Relaxed structures: Si/Si0.21875Ge0.78125 on Si0.6875Ge0.3125(001)

Each layer is strained to the substrate's lattice, and an alloy is one quasirandom cell.

A superlattice of the two layers (Ge36Si60), relaxed in r2SCAN:
96
Lattice="7.7782 0 0 0 7.7782 0 0 0 33.1439" pbc="T T T"
Si 0.004 3.871 0.647
Si 0.004 0.019 0.675
Si 3.885 3.896 0.675
Si 3.885 7.772 0.694
Si 1.94 0.003 2.024
Si 1.938 3.887 2.008
Si 5.84 3.892 1.999
Si 5.838 7.775 2.015
Si 1.944 1.948 3.363
Si 5.834 1.948 3.353
Si 1.94 5.83 3.359
Si 5.838 5.83 3.358
Si 3.891 1.946 4.704
Si 7.776 1.946 4.705
Si 0 5.832 4.707
Si 3.889 5.832 4.701
Si 3.89 -0.001 6.048
Si -0.001 0 6.05
Si -0.001 3.889 6.052
Si 3.89 3.89 6.05
Si 1.945 0 7.395
Si 5.834 0 7.396
Si 1.945 3.889 7.395
Si 5.833 3.889 7.396
Si 1.944 1.945 8.741
Si 5.834 1.945 8.741
Si 1.944 5.833 8.742
Si 5.834 5.833 8.742
Si 0 1.947 10.088
Si 3.889 1.946 10.085
Si 0 5.831 10.089
Si 3.89 5.832 10.086
Si 0 0 11.429
Si 3.89 0.001 11.426
Si 0 3.889 11.441
Si 3.89 3.888 11.434
Si 5.832 0 12.771
Si 1.949 3.89 12.786
Si 5.829 3.888 12.788
Si 1.946 7.777 12.768
Si 1.951 1.934 14.119
Si 5.827 1.934 14.129
Si 1.951 5.843 14.124
Si 5.827 5.843 14.124
Si 0 5.844 15.446
Si 0.006 1.932 15.452
Si 3.884 1.912 15.477
Si 3.889 5.865 15.478
Ge 0.003 3.891 16.814
Ge 3.886 3.888 16.826
Si 3.885 0.001 16.87
Ge 0.004 7.775 16.86
Si 5.812 0.005 18.225
Si 1.966 7.758 18.246
Ge 1.94 3.911 18.271
Ge 5.838 3.885 18.258
Si 1.947 5.866 19.638
Ge 5.83 5.873 19.645
Ge 1.922 1.912 19.66
Ge 5.858 1.905 19.668
Si 0.005 1.929 21.076
Ge 3.885 1.933 21.082
Ge 3.858 5.848 21.065
Ge 0.03 5.851 21.054
Ge 0.032 0.024 22.503
Ge 3.857 0.003 22.534
Ge 0.004 3.867 22.467
Ge 3.885 3.889 22.5
Si 1.935 0.009 23.931
Ge 5.842 0.005 23.925
Ge 1.939 3.881 23.938
Ge 5.839 3.884 23.932
Ge 1.944 5.87 25.335
Ge 1.921 1.908 25.364
Ge 5.857 1.936 25.39
Ge 5.834 5.842 25.359
Si 0.01 1.929 26.785
Ge 3.879 1.904 26.808
Ge 0.005 5.846 26.781
Ge 3.883 5.874 26.802
Ge 0.004 0.024 28.225
Ge 0.011 3.863 28.169
Ge 3.878 3.888 28.198
Si 3.884 0.001 28.251
Si 5.816 0.009 29.594
Ge 1.936 3.906 29.641
Ge 5.842 3.879 29.608
Si 1.961 7.762 29.618
Ge 1.921 1.912 31.037
Ge 5.857 1.912 31.033
Si 1.942 5.865 31.004
Ge 5.835 5.865 30.998
Si 0 1.929 32.45
Ge 0.026 5.85 32.424
Ge 3.862 5.843 32.425
Ge 3.889 1.937 32.459
